Relaxed surfaces of DyO2 (C2/m)

Miller indices refer to the conventional cell with roughly a = 6.5 Å, b = 3.8 Å, c = 6.2 Å, beta = 98.0°. A slab's termination, or an adsorbate's site, needn't be the most stable one. Unless it was free, the lattice is the bulk crystal's, which may come from another functional.

A (11-1) slab (10 Dy and 20 O atoms), relaxed in r2SCAN:
30
Lattice="3.7925 0 0 1.1879 6.784 0 0 0 28.9827" pbc="T T F"
O 0.987 1.878 7.797
O 3.779 5.02 8.003
Dy 2.881 2.844 8.442
Dy 2.195 6.667 8.736
O 1.052 4.586 8.959
O 2.872 0.761 9.497
O 2.827 3.336 10.624
O 1.956 6.399 11.075
Dy 0.919 4.28 11.376
Dy 2.855 1.275 11.657
O 3.04 5.928 11.968
O 0.942 2.219 12.395
O 0.949 4.744 13.608
O 2.653 1.015 14.051
Dy 2.831 5.672 14.375
Dy 0.964 2.679 14.608
O 3.747 0.552 14.932
O 2.846 3.607 15.375
O 2.852 6.133 16.588
O 0.754 2.423 17.015
Dy 3.544 0.292 17.325
Dy 2.875 4.072 17.606
O 1.838 1.952 17.907
O 0.967 5.016 18.359
O 3.527 0.806 19.486
O 2.743 3.765 20.024
Dy 1.599 1.684 20.247
Dy 4.706 5.507 20.54
O 3.808 3.331 20.98
O 2.807 6.473 21.186

A (001) slab (6 Dy and 12 O atoms), relaxed in r2SCAN:
18
Lattice="3.7922 0 0 1.8961 3.2845 0 0 0 31.9999" pbc="T T F"
O 3.792 1.075 7.666
Dy 1.896 2.169 8.198
O 3.792 3.075 9.469
O 1.896 1.059 10.238
Dy 3.792 1.898 11.514
O 1.896 3.015 12.039
O 3.792 1.918 13.814
Dy 1.896 3.028 14.339
O 1.896 0.606 15.598
O 1.896 1.849 16.402
Dy 3.792 2.712 17.661
O 3.792 0.537 18.186
O 3.792 2.725 19.961
Dy 3.792 0.557 20.486
O 1.896 1.396 21.762
O 1.896 2.665 22.531
Dy 1.896 0.286 23.802
O 3.792 1.38 24.334

A (201) slab (10 Dy and 20 O atoms), relaxed in r2SCAN:
30
Lattice="3.7922 0 0 1.8961 7.3885 0 0 0 28.1611" pbc="T T F"
O 3.792 4.237 7.835
O 3.792 1.629 8.384
Dy 1.896 3.193 8.389
O 3.792 0.199 8.817
Dy 3.792 6.051 9.054
O 1.896 5.06 9.671
O 1.896 2.39 10.445
Dy 3.792 1.327 10.971
O 3.792 7.206 11.099
O 3.792 5.823 11.631
Dy 1.896 4.275 11.747
O 3.792 3.234 12.309
O 3.792 0.569 13.126
O 1.896 5.395 13.82
Dy 3.792 6.936 13.754
O 1.896 4.003 14.341
Dy 3.792 2.462 14.407
O 1.896 1.44 15.035
O 3.792 6.164 15.853
Dy 1.896 5.123 16.415
O 3.792 3.576 16.53
O 3.792 2.192 17.062
Dy 1.896 0.682 17.19
O 1.896 7.008 17.717
O 1.896 4.338 18.49
Dy 3.792 3.347 19.107
O 1.896 1.81 19.344
O 1.896 0.381 19.777
Dy 1.896 6.205 19.772
O 3.792 5.161 20.326
